Relaxed point defects in Tb2Pt9Ge3 (C2/c)

Each is one defect in a periodic cell, named by the atoms that it adds and removes. Nearby atoms may have rearranged, and its site needn't be the most stable one. Unless it was free, the lattice is the bulk crystal's, which may come from another functional.

One Pt vacancy (Ge18Pt53Tb12), relaxed in r2SCAN:
83
Lattice="-4.5366 0 8.9893 13.4242 0 0.0026 6.7121 11.6783 0.0013" pbc="T T T"
Ge 12.252 1.812 0.029
Ge 5.496 5.688 0.041
Ge 10.067 5.836 0.019
Ge 12.199 9.548 0.034
Ge 7.925 9.907 0.006
Pt 5.566 3.267 0.677
Pt 10.079 3.273 0.713
Pt 7.844 7.106 0.691
Pt 12.264 7.123 0.689
Pt 16.806 7.149 0.703
Pt 10.073 11.05 0.714
Pt 14.605 10.961 0.702
Pt 19.007 11.032 0.663
Tb 1.102 0.713 2.242
Tb 10.036 0.675 2.228
Pt 7.006 1.488 2.157
Pt 12.3 2.881 2.233
Tb 3.25 4.57 2.218
Pt 13.716 5.339 2.166
Tb 10.021 8.447 2.24
Pt 7.022 9.285 2.198
Pt 12.287 10.643 2.243
Pt 4.062 1.556 2.263
Tb 7.835 4.56 2.261
Pt 10.834 5.385 2.344
Pt 5.569 6.742 2.275
Tb 14.546 8.423 2.262
Pt 17.551 9.292 2.307
Pt 9.961 3.197 3.813
Pt 1.075 3.253 3.786
Pt 5.571 3.252 3.801
Pt 3.282 7.113 3.804
Pt 7.782 7.151 3.799
Pt 12.289 7.161 3.841
Pt 5.587 11.037 3.808
Pt 9.984 11.008 3.756
Pt 14.511 11.041 3.766
Ge -1.038 1.786 4.45
Ge 7.783 1.945 4.47
Ge 3.222 2.134 4.5
Ge 5.653 5.665 4.494
Ge 14.498 5.845 4.475
Ge 9.93 6.02 4.526
Ge 12.371 9.579 4.475
Ge 7.805 9.744 4.506
Ge 16.65 9.898 4.517
Pt 5.6 0.687 5.149
Pt 12.294 4.577 5.142
Pt 1.112 0.624 5.203
Pt 10.019 0.652 5.163
Pt 7.804 4.521 5.211
Pt 3.29 4.558 5.171
Pt 9.99 8.445 5.18
Pt 14.522 8.427 5.218
Pt 5.603 8.482 5.202
Pt 3.345 1.056 6.72
Pt -1.961 2.41 6.661
Tb 1.054 3.234 6.722
Pt 10.022 4.922 6.747
Pt 4.752 6.298 6.692
Tb 7.756 7.103 6.747
Pt 11.465 10.194 6.673
Tb 5.592 11.014 6.745
Tb 14.463 11.042 6.716
Pt 8.593 2.393 6.8
Tb 5.583 3.236 6.757
Pt 1.839 6.285 6.81
Tb 12.266 7.11 6.755
Pt 3.309 8.861 6.757
Pt 8.581 10.165 6.835
Pt -3.367 0.678 8.312
Pt 1.092 0.671 8.292
Pt 5.545 0.653 8.287
Pt -1.202 4.504 8.29
Pt 3.313 4.546 8.305
Pt 7.791 4.534 8.345
Pt 5.511 8.424 8.285
Pt 10.043 8.39 8.315
Pt 0.997 8.493 8.25
Ge -1.04 1.868 8.855
Ge 3.398 2.123 8.96
Ge 10.104 5.949 8.99
Ge 12.25 9.731 8.977
